Relaxed structures from a DFT study of these cases:
- an inhibitor layer of 1-octanethiol (bound by OctSH + OH* → C8H17S* + H2O) on amorphous Al2O3 with 7.2 OH per nm²
- a full inhibitor layer of 1-octanethiol (bound by OctSH + OH* → C8H17S* + H2O) on amorphous Al2O3 with 7.2 OH per nm²

They can include metastable forms and reference structures, such as a clean host or a free molecule. Learned potentials proposed many of the starting structures, and made any amorphous part.

A slab (Al36H14O61), relaxed in r2SCAN+rVV10 with the first 52 atoms held:
111
Lattice="10.3634 0 0 -0.0736 10.699 0 0 0 37.5" pbc="T T F"
H 0.559 4.656 6
H 9.607 0.713 6.199
H 5.632 10.403 6.731
O 0.467 5.129 6.829
O 9.748 10.666 6.761
H 9.216 6.821 7.071
O 5.081 10.394 7.52
H 5.85 3.325 7.611
H 1.074 0.032 7.696
O 8.667 6.339 7.703
O 9.895 2.857 7.856
O 7.309 9.059 7.923
O 7.394 1.112 8.008
O 5.21 2.731 8.013
O 2.407 3.369 8.13
Al 9.449 4.684 8.081
Al 1.776 5.05 8.104
O 2.843 6.349 8.106
Al 8.641 10.293 8.097
O 1.708 0.529 8.281
Al 1.059 2.227 8.485
Al 5.694 1.061 8.626
O 7.882 4.029 8.639
O 9.609 8.793 8.656
Al 8.473 2.212 8.85
Al 5.698 9.097 8.78
Al 8.071 7.672 8.858
O 3.776 9.044 9.201
Al 3.864 3.176 9.336
O 0.419 4.942 9.326
O 9.387 0.712 9.424
Al 3.141 7.388 9.432
O 4.031 1.361 9.509
O 6.329 7.542 9.528
Al 2.936 10.63 9.5
O 5.972 10.427 9.972
Al 6.879 4.149 10.114
O 0.801 2.328 10.245
O 5.134 4.168 10.174
Al 10.305 8.272 10.16
O 1.593 7.613 10.329
O 9.011 7.104 10.36
O 7.605 2.534 10.503
O 2.728 4.054 10.619
Al 0.226 0.58 10.739
O 4.096 6.629 10.674
Al 0.954 4.024 10.782
O 1.936 10.629 10.955
O 7.274 5.504 11.122
Al 5.875 6.843 11.183
O 9.971 9.604 11.252
Al 4.009 4.947 11.604
Al 5.888 10.124 11.643
Al 8.892 5.933 11.7
O 10.054 4.545 11.953
Al 8.017 1.817 12.088
Al 1.988 7.267 12.083
O 9.746 1.33 12.21
O 6.371 8.449 12.191
O 4.388 10.534 12.505
O 6.896 0.55 12.574
O 2.476 5.649 12.568
O 5.235 5.971 12.62
O 0.266 7.422 12.663
Al 2.551 10.395 12.688
O 4.514 3.569 12.771
Al 10.092 9.123 12.897
O 2.733 8.533 13.064
O 7.633 3.124 13.179
O 2.308 1.425 13.324
O 8.611 5.926 13.511
O 0.877 10.224 13.533
Al 0.396 1.204 13.712
Al 3.492 2.587 13.83
Al 6.013 3.331 13.784
Al 9.67 4.357 13.808
Al 7.061 8.505 13.871
O 8.812 8.617 13.961
Al 5.336 0.229 14.052
O 0.303 2.913 14.345
Al 2.266 5.353 14.311
Al 5.129 6.139 14.325
O 5.069 1.91 14.498
O 0.546 5.509 14.532
Al 9.956 7.036 14.458
H 1.249 3.25 14.657
O 2.62 3.736 14.798
O 6.487 7.144 14.807
O 6.616 9.989 14.787
O 9.396 0.919 14.922
O 6.046 4.713 14.918
O 3.491 6.565 14.879
Al 2.843 8.331 14.933
O 3.881 9.983 14.913
Al 7.642 5.626 15.095
O 0.981 8.04 15.173
O 8.655 4.133 15.343
Al 8.042 10.65 15.653
Al 9.17 2.509 15.864
O 8.854 6.738 15.941
H 3.887 10.047 15.886
H 0.845 8.34 16.081
H 8.569 7.583 16.346
O 7.607 1.558 16.362
O 2.996 8.606 16.694
O 8.48 9.415 16.791
H 7.009 1.765 17.079
O 10.114 2.465 17.295
H 3.073 7.858 17.285
H 0.334 3.186 17.525
H 8.986 9.665 17.566

A slab (Al36C40H94O56S5), relaxed in r2SCAN+rVV10 with the first 52 atoms held:
231
Lattice="10.3634 0 0 -0.0736 10.699 0 0 0 37.5" pbc="T T F"
H 0.559 4.656 6
H 9.607 0.713 6.199
H 5.632 10.403 6.731
O 0.467 5.129 6.829
O 9.748 10.666 6.761
H 9.216 6.821 7.071
O 5.081 10.394 7.52
H 5.85 3.325 7.611
H 1.074 0.032 7.696
O 8.667 6.339 7.703
O 9.895 2.857 7.856
O 7.309 9.059 7.923
O 7.394 1.112 8.008
O 5.21 2.731 8.013
O 2.407 3.369 8.13
Al 9.449 4.684 8.081
Al 1.776 5.05 8.104
O 2.843 6.349 8.106
Al 8.641 10.293 8.097
O 1.708 0.529 8.281
Al 1.059 2.227 8.485
Al 5.694 1.061 8.626
O 7.882 4.029 8.639
O 9.609 8.793 8.656
Al 8.473 2.212 8.85
Al 5.698 9.097 8.78
Al 8.071 7.672 8.858
O 3.776 9.044 9.201
Al 3.864 3.176 9.336
O 0.419 4.942 9.326
O 9.387 0.712 9.424
Al 3.141 7.388 9.432
O 4.031 1.361 9.509
O 6.329 7.542 9.528
Al 2.936 10.63 9.5
O 5.972 10.427 9.972
Al 6.879 4.149 10.114
O 0.801 2.328 10.245
O 5.134 4.168 10.174
Al 10.305 8.272 10.16
O 1.593 7.613 10.329
O 9.011 7.104 10.36
O 7.605 2.534 10.503
O 2.728 4.054 10.619
Al 0.226 0.58 10.739
O 4.096 6.629 10.674
Al 0.954 4.024 10.782
O 1.936 10.629 10.955
O 7.274 5.504 11.122
Al 5.875 6.843 11.183
O 9.971 9.604 11.252
Al 4.009 4.947 11.604
Al 8.894 5.905 11.685
Al 5.875 10.147 11.652
O 10.05 4.53 11.907
Al 8.065 1.873 12.089
Al 1.994 7.248 12.069
O 9.742 1.27 12.219
O 6.395 8.502 12.166
O 6.85 0.67 12.537
O 2.47 5.626 12.592
O 5.243 5.976 12.635
O 4.428 10.584 12.648
O 0.351 7.458 12.735
Al 2.575 10.44 12.664
O 4.512 3.616 12.797
Al 10.105 9.12 12.905
O 2.821 8.55 12.976
O 7.728 3.208 13.189
O 2.37 1.443 13.375
O 8.624 5.917 13.433
O 0.928 10.218 13.521
Al 0.431 1.239 13.721
Al 6.088 3.503 13.755
Al 9.499 4.31 13.804
Al 3.594 2.567 13.865
Al 7.048 8.555 13.889
O 8.815 8.565 13.941
Al 5.637 0.419 14.019
O 0.14 2.902 14.233
Al 2.18 5.341 14.319
Al 5.2 6.214 14.354
Al 9.738 6.942 14.444
O 5.226 2.049 14.498
O 0.488 5.512 14.606
Al 2.975 8.249 14.728
O 6.858 10.152 14.744
O 2.782 3.764 14.94
O 3.463 6.527 14.889
O 6.106 7.543 14.87
O 6.112 4.802 14.951
O 9.576 0.818 15.074
O 8.717 4.04 15.529
H 2.191 3.344 15.64
S 3.978 10.069 15.629
Al 9.594 2.518 15.831
Al 8.203 10.598 15.805
O 8.635 6.676 15.949
S 0.98 8.315 15.854
Al 7.532 5.236 16.032
H 8.367 7.542 16.338
O 8.443 9.223 16.849
H 1.185 6.155 16.863
H 4.969 8.267 16.89
C 4.807 9.323 17.104
S 7.675 1.663 17.175
S 1.047 2.341 17.198
H 5.794 9.786 17.156
C 1.313 7.164 17.252
H 9.293 9.215 17.298
H 2.357 7.289 17.55
H 0.766 4.638 17.893
S 6.449 5.205 17.985
H 9.708 7.368 18.085
H 2.939 9.628 18.128
H 3.158 3.802 18.335
H 4.429 1.001 18.428
C 1.014 3.715 18.413
C 0.38 7.404 18.431
H 7.157 7.489 18.45
C 4.001 9.575 18.372
H 0.621 9.562 18.582
C 8.29 0.973 18.773
H 9.381 1.055 18.782
H 7.955 10.614 18.755
C 7.072 6.57 19.039
H 4.13 8.713 19.04
C 4.496 0.139 19.105
H 0.216 3.517 19.128
C 2.37 3.791 19.098
H 0.483 6.55 19.109
C 0.648 8.673 19.23
H 5.553 0.041 19.374
H 2.563 5.914 19.425
H 8.067 6.32 19.419
H 1.669 8.632 19.626
H 6.615 1.903 19.726
H 2.508 2.866 19.665
H 8.341 3.681 19.744
H 5.095 6.909 19.788
C 7.649 1.652 19.971
C 2.574 4.991 20.018
H 9.022 8.983 20
H 2.639 0.631 20.07
C 6.103 6.766 20.194
C 3.674 0.408 20.36
H 3.591 4.929 20.424
C 10.038 8.846 20.389
C 8.328 2.899 20.513
H 6.511 8.859 20.515
H 4.367 2.433 20.568
H 0.095 0.245 20.742
H 7.602 0.912 20.781
H 9.37 2.677 20.781
H 0.566 5.26 20.803
H 6.056 5.842 20.783
H 10.012 7.917 20.973
H 3.552 10.196 20.973
C 6.457 7.933 21.105
C 4.235 1.547 21.201
C 1.59 5.124 21.175
C 0.034 10.004 21.31
H 6.545 3.637 21.439
H 5.243 1.284 21.543
H 2.02 7.206 21.495
H 7.458 7.784 21.529
C 7.569 3.385 21.741
H 1.068 9.882 21.658
H 1.573 4.19 21.753
H 8.283 5.419 21.796
H 4.45 8.262 21.797
H 2.357 2.128 22.086
C 1.961 6.284 22.09
C 5.447 8.11 22.231
H 8.438 10.254 22.165
C 3.385 1.916 22.408
H 7.471 2.547 22.446
H 3.995 3.971 22.477
C 8.18 4.564 22.478
H 2.976 6.119 22.476
C 9.471 10.129 22.511
H 5.881 10.185 22.596
H 9.197 4.311 22.807
H 5.379 7.178 22.806
H 9.924 1.517 22.863
H 0.008 6.727 22.895
H 3.312 1.057 23.087
H 9.481 9.188 23.077
C 3.949 3.115 23.162
C 5.765 9.26 23.176
H 6.308 5.166 23.343
C 1.018 6.509 23.264
C 9.905 0.583 23.44
H 4.988 2.905 23.439
H 1.559 8.561 23.585
C 7.334 4.965 23.68
H 7.966 7.015 23.747
H 6.733 9.083 23.662
H 3.723 9.614 23.74
H 0.562 0.441 23.818
H 0.93 5.585 23.848
H 7.915 0.911 24.239
H 2.098 3.647 24.158
C 1.495 7.635 24.171
C 4.69 9.457 24.234
C 3.152 3.487 24.403
H 7.26 4.109 24.365
C 7.861 6.172 24.44
H 2.52 7.414 24.49
C 8.93 0.722 24.602
H 5.108 0.843 24.626
H 8.868 5.955 24.807
H 4.58 8.531 24.811
H 3.533 4.405 24.86
H 9.962 8.118 25.114
H 3.199 2.695 25.154
H 8.823 10.503 25.196
C 4.953 10.608 25.194
H 9.203 1.542 25.269
H 5.952 6.798 25.253
C 0.623 7.868 25.397
C 6.964 6.575 25.603
H 5.925 10.463 25.68
H 2.957 0.184 25.777
H 0.581 6.974 26.024
H 1.01 8.686 26.009
H 7.341 7.461 26.118
C 3.934 0.036 26.247
H 6.886 5.769 26.337
H 4.111 0.877 26.919
H 3.799 9.827 26.853

A slab (Al36C32H78O57S4), relaxed in r2SCAN+rVV10 with the first 52 atoms held:
207
Lattice="10.3634 0 0 -0.0736 10.699 0 0 0 37.5" pbc="T T F"
H 0.559 4.656 6
H 9.607 0.713 6.199
H 5.632 10.403 6.731
O 0.467 5.129 6.829
O 9.748 10.666 6.761
H 9.216 6.821 7.071
O 5.081 10.394 7.52
H 5.85 3.325 7.611
H 1.074 0.032 7.696
O 8.667 6.339 7.703
O 9.895 2.857 7.856
O 7.309 9.059 7.923
O 7.394 1.112 8.008
O 5.21 2.731 8.013
O 2.407 3.369 8.13
Al 9.449 4.684 8.081
Al 1.776 5.05 8.104
O 2.843 6.349 8.106
Al 8.641 10.293 8.097
O 1.708 0.529 8.281
Al 1.059 2.227 8.485
Al 5.694 1.061 8.626
O 7.882 4.029 8.639
O 9.609 8.793 8.656
Al 8.473 2.212 8.85
Al 5.698 9.097 8.78
Al 8.071 7.672 8.858
O 3.776 9.044 9.201
Al 3.864 3.176 9.336
O 0.419 4.942 9.326
O 9.387 0.712 9.424
Al 3.141 7.388 9.432
O 4.031 1.361 9.509
O 6.329 7.542 9.528
Al 2.936 10.63 9.5
O 5.972 10.427 9.972
Al 6.879 4.149 10.114
O 0.801 2.328 10.245
O 5.134 4.168 10.174
Al 10.305 8.272 10.16
O 1.593 7.613 10.329
O 9.011 7.104 10.36
O 7.605 2.534 10.503
O 2.728 4.054 10.619
Al 0.226 0.58 10.739
O 4.096 6.629 10.674
Al 0.954 4.024 10.782
O 1.936 10.629 10.955
O 7.274 5.504 11.122
Al 5.875 6.843 11.183
O 9.971 9.604 11.252
Al 4.009 4.947 11.604
Al 8.893 5.925 11.695
Al 5.898 10.126 11.655
O 10.041 4.538 11.899
Al 1.984 7.223 12.046
Al 8.064 1.874 12.089
O 9.742 1.278 12.212
O 6.424 8.49 12.197
O 6.881 0.634 12.56
O 2.47 5.61 12.583
O 5.222 6.004 12.648
O 0.322 7.44 12.677
Al 2.582 10.433 12.66
O 4.448 10.55 12.661
O 4.523 3.61 12.795
Al 10.13 9.123 12.904
O 2.766 8.537 12.959
O 7.711 3.208 13.174
O 2.382 1.449 13.348
O 8.636 5.952 13.45
O 0.932 10.244 13.516
Al 0.444 1.266 13.701
Al 6.087 3.505 13.766
Al 9.508 4.331 13.789
Al 3.608 2.554 13.859
Al 7.088 8.528 13.928
Al 5.665 0.402 14.014
O 8.86 8.614 13.992
O 0.153 2.927 14.21
Al 2.196 5.299 14.31
Al 5.168 6.246 14.373
Al 9.841 6.959 14.433
O 5.231 2.02 14.502
O 0.513 5.49 14.565
Al 2.705 8.206 14.715
O 6.85 10.129 14.82
O 2.816 3.746 14.942
O 6.084 4.814 14.939
O 3.401 6.555 14.889
O 6.212 7.468 14.928
O 9.602 0.868 15.074
O 0.972 8.019 15.257
O 8.68 4.051 15.488
S 3.762 9.985 15.606
H 2.222 3.373 15.683
Al 9.609 2.569 15.818
H 0.606 8.72 15.819
Al 8.289 10.569 15.804
Al 7.548 5.34 15.941
O 8.792 6.686 15.947
H 8.635 7.537 16.409
O 8.928 9.222 16.731
H 0.243 5.096 16.985
H 4.476 8.258 17.133
H 5.554 9.649 17.132
C 4.505 9.349 17.167
S 7.777 1.557 17.28
S 0.989 2.804 17.273
H 2.759 5.106 17.367
H 1.433 7.216 17.673
H 9.035 9.351 17.675
H 3.997 1.293 17.767
C 0.72 4.553 17.802
H 6.867 7.758 17.903
S 6.581 5.353 17.962
C 2.036 5.211 18.184
H 2.705 9.806 18.24
C 3.785 9.924 18.372
C 1.878 6.69 18.527
H 0.027 4.532 18.645
C 4.197 0.679 18.654
H 9.643 0.974 18.721
C 7.011 6.988 18.666
H 2.878 7.117 18.668
H 5.275 0.763 18.839
C 8.557 0.906 18.828
H 8.188 10.556 18.912
H 2.475 4.686 19.037
H 8.067 7 18.961
H 4.055 9.316 19.242
H 0.657 9.04 19.343
H 4.007 3.269 19.395
H 8.412 3.659 19.408
H 2.363 1.319 19.574
H 0.018 6.63 19.636
H 5.076 7.208 19.557
H 6.25 9.421 19.732
C 3.424 1.245 19.839
C 1.052 6.965 19.779
C 6.125 7.275 19.869
H 6.979 1.681 20.043
C 8.072 1.636 20.068
C 1.064 8.436 20.168
C 3.94 2.611 20.27
C 8.622 3.038 20.286
H 2.102 8.765 20.285
H 9.712 2.99 20.406
C 6.39 8.639 20.49
H 4.971 2.508 20.632
H 1.451 6.369 20.61
H 6.262 6.489 20.619
H 3.486 0.549 20.687
H 7.442 8.707 20.798
H 8.331 1.013 20.934
H 0.145 0.153 21.035
H 2.075 3.416 20.991
H 3.719 5.295 20.968
H 8.398 5.732 21.063
H 6.897 3.751 21.325
H 9.611 8.485 21.321
C 3.101 3.27 21.356
C 0.304 8.752 21.445
H 4.443 8.872 21.384
H 5.757 0.367 21.476
C 7.975 3.668 21.514
C 5.496 8.942 21.688
C 3.675 4.604 21.82
C 8.505 5.04 21.909
C 0.423 10.214 21.855
H 1.482 10.46 21.985
H 4.715 4.452 22.13
H 9.58 4.981 22.12
H 3.019 2.593 22.217
H 0.678 8.114 22.257
C 5.766 10.32 22.275
H 8.08 2.987 22.37
H 5.64 8.17 22.454
H 6.807 10.365 22.617
H 1.848 5.399 22.686
H 8.067 7.685 22.728
H 6.695 5.625 22.917
C 2.893 5.234 22.965
H 8.961 10.306 23.02
H 3.88 0.009 23.075
H 5.233 2.131 23.118
C 7.773 5.597 23.127
C 10.023 10.539 23.13
H 3.315 6.197 23.26
C 4.922 0.027 23.418
H 10.182 0.897 23.393
C 8.226 6.986 23.556
H 9.307 6.978 23.736
H 2.897 4.583 23.843
C 5.25 1.418 23.951
H 7.894 4.9 23.966
H 0.036 9.951 23.971
H 4.916 9.993 24.231
H 6.279 1.423 24.331
H 6.419 7.513 24.633
H 3.265 1.898 24.676
C 7.5 7.492 24.795
C 4.295 1.88 25.042
H 7.816 8.502 25.063
H 4.541 2.884 25.393
H 7.69 6.843 25.653
H 4.326 1.208 25.903
